Relaxed point defects in Ca3Al7Si5 (P31m)

Each is one defect in a periodic cell, named by the atoms that it adds and removes. Nearby atoms may have rearranged, and its site needn't be the most stable one. Unless it was free, the lattice is the bulk crystal's, which may come from another functional.

One Ca vacancy (Al28Ca11Si20), relaxed in r2SCAN:
59
Lattice="-7.1996 0 7.2009 -14.3993 0 0 0 -12.4701 0" pbc="T T T"
Ca -1.117 -6.237 0.01
Ca -1.293 -10.212 0.065
Ca -1.293 -2.262 0.065
Al -14.328 -0.002 1.737
Al -10.814 -6.237 1.846
Al -3.565 -6.237 1.835
Si -10.764 -10.391 1.936
Si -3.619 -10.421 1.909
Si -7.242 -8.301 1.913
Si -7.242 -4.173 1.913
Si -10.764 -2.083 1.936
Si -3.619 -2.053 1.909
Si -14.379 -8.326 1.96
Si -14.379 -4.148 1.96
Al -5.962 -10.271 2.599
Al -5.962 -2.203 2.599
Al -16.772 -0.002 2.602
Al -13.144 -10.373 2.694
Al -16.786 -8.34 2.689
Al -9.609 -8.332 2.717
Al -13.235 -6.237 2.704
Al -5.98 -6.237 2.659
Al -16.786 -4.134 2.689
Al -9.609 -4.142 2.717
Al -13.144 -2.101 2.694
Al -9.741 -0.002 2.674
Al -7.166 -0.002 3.648
Al -17.941 -10.441 4.5
Al -10.693 -10.368 4.523
Al -14.372 -8.333 4.533
Al -7.231 -8.284 4.5
Al -17.959 -6.237 4.506
Al -10.815 -6.237 4.519
Al -7.231 -4.19 4.5
Al -14.372 -4.141 4.533
Al -10.693 -2.106 4.523
Al -17.941 -2.033 4.5
Al -14.288 -0.002 4.489
Si -6.005 -10.451 5.121
Si -6.005 -2.023 5.121
Si -16.678 -0.002 5.216
Si -9.308 -0.002 5.209
Si -13.123 -10.42 5.309
Si -16.79 -8.341 5.286
Si -9.588 -8.266 5.33
Si -13.209 -6.237 5.304
Si -5.961 -6.237 5.268
Si -9.588 -4.207 5.33
Si -16.79 -4.133 5.286
Si -13.123 -2.054 5.309
Al -6.612 -0.002 6.387
Ca -11.855 -0.002 7.141
Ca -15.642 -10.364 7.183
Ca -19.195 -8.366 7.191
Ca -12.015 -8.322 7.185
Ca -15.593 -6.237 7.17
Ca -12.015 -4.152 7.185
Ca -19.195 -4.108 7.191
Ca -15.642 -2.11 7.183

One Al vacancy (Al27Ca12Si20), relaxed in r2SCAN:
59
Lattice="-7.1996 0 7.2009 -14.3993 0 0 0 -12.4701 0" pbc="T T T"
Al -10.779 -6.235 1.815
Al -3.627 -6.235 1.83
Al -7.201 0 1.81
Si -10.828 -10.448 1.9
Si -3.551 -10.394 1.895
Si -7.196 -8.35 1.919
Si -14.425 -8.331 1.895
Si -14.425 -4.139 1.895
Si -7.196 -4.12 1.919
Si -3.551 -2.077 1.895
Si -10.828 -2.022 1.9
Al -9.6 -8.357 2.644
Al -13.199 -6.235 2.647
Al -9.6 -4.113 2.644
Al -5.96 -10.4 2.673
Al -13.158 -10.298 2.708
Al -16.797 -8.322 2.674
Al -6.061 -6.235 2.668
Al -16.797 -4.148 2.674
Al -13.158 -2.172 2.708
Al -5.96 -2.07 2.673
Al -16.853 0 2.686
Al -9.604 0 2.681
Al -14.393 0 4.25
Al -17.991 -10.373 4.484
Al -10.786 -10.414 4.487
Al -14.425 -8.301 4.479
Al -7.201 -8.323 4.496
Al -18.014 -6.235 4.51
Al -10.8 -6.235 4.484
Al -14.425 -4.169 4.479
Al -7.201 -4.147 4.496
Al -17.991 -2.097 4.484
Al -10.786 -2.056 4.487
Al -7.197 0 4.472
Si -13.226 -10.433 5.207
Si -13.204 -6.235 5.249
Si -13.226 -2.037 5.207
Si -16.744 0 5.198
Si -5.988 -10.408 5.296
Si -16.806 -8.307 5.286
Si -9.613 -8.323 5.254
Si -6.016 -6.235 5.275
Si -16.806 -4.163 5.286
Si -9.613 -4.147 5.254
Si -5.988 -2.062 5.296
Si -9.575 0 5.319
Ca -8.432 -10.325 7.138
Ca -8.399 -6.235 7.15
Ca -8.432 -2.145 7.138
Ca -19.105 0 7.122
Ca -15.617 -10.359 7.167
Ca -19.222 -8.339 7.177
Ca -12.02 -8.336 7.158
Ca -15.554 -6.235 7.174
Ca -19.222 -4.131 7.177
Ca -12.02 -4.135 7.158
Ca -15.617 -2.111 7.167
Ca -11.954 0 7.179

One Si vacancy (Al28Ca12Si19), relaxed in r2SCAN:
59
Lattice="-7.1996 0 7.2009 -14.3993 0 0 0 -12.4701 0" pbc="T T T"
Ca -11.979 -12.464 0.013
Ca -8.415 -10.366 0.021
Ca -4.801 -8.334 0.02
Ca -8.371 -6.243 0.021
Ca -12.013 -4.144 0.014
Ca -4.811 -4.12 0.01
Ca -8.403 -2.104 0.007
Ca -1.226 -2.105 0.005
Ca -4.757 -0.002 0.014
Al -7.191 -12.456 1.883
Al -14.421 -12.444 1.875
Si -10.833 -10.351 1.949
Si -3.547 -10.366 1.95
Si -7.188 -8.329 1.947
Al -10.824 -6.286 1.873
Al -3.542 -6.229 1.869
Si -14.398 -4.182 1.944
Si -10.79 -2.072 1.925
Si -7.2 -4.185 1.953
Si -3.614 -2.072 1.952
Al -9.65 -12.452 2.68
Al -5.942 -10.351 2.716
Al -9.557 -8.352 2.716
Al -16.732 -8.319 2.743
Al -6 -6.262 2.707
Al -16.771 -4.099 2.715
Al -9.604 -4.138 2.681
Al -13.171 -2.105 2.687
Al -5.994 -2.12 2.719
Al -16.847 -0.005 2.723
Al -13.204 -10.363 2.763
Al -13.226 -6.245 2.762
Al -14.381 -8.313 4.423
Al -14.409 -12.466 4.539
Al -17.986 -10.395 4.525
Al -10.798 -10.378 4.525
Al -7.2 -8.318 4.526
Al -17.99 -6.236 4.531
Al -10.8 -6.244 4.538
Al -14.404 -4.153 4.522
Al -7.201 -4.168 4.525
Al -18.005 -2.08 4.542
Al -10.804 -2.074 4.503
Al -7.195 0 4.541
Si -13.21 -10.365 5.307
Si -5.99 -10.382 5.322
Si -16.749 -8.318 5.287
Si -9.583 -8.311 5.336
Si -13.217 -6.255 5.304
Si -5.989 -6.255 5.32
Si -16.797 -4.156 5.316
Si -9.613 -4.149 5.285
Si -13.199 -2.074 5.29
Si -6.002 -2.088 5.319
Si -16.806 -0.002 5.325
Si -9.611 -0.001 5.283
Ca -8.457 -10.432 7.149
Ca -8.392 -6.154 7.145
Ca -19.127 -8.352 7.154
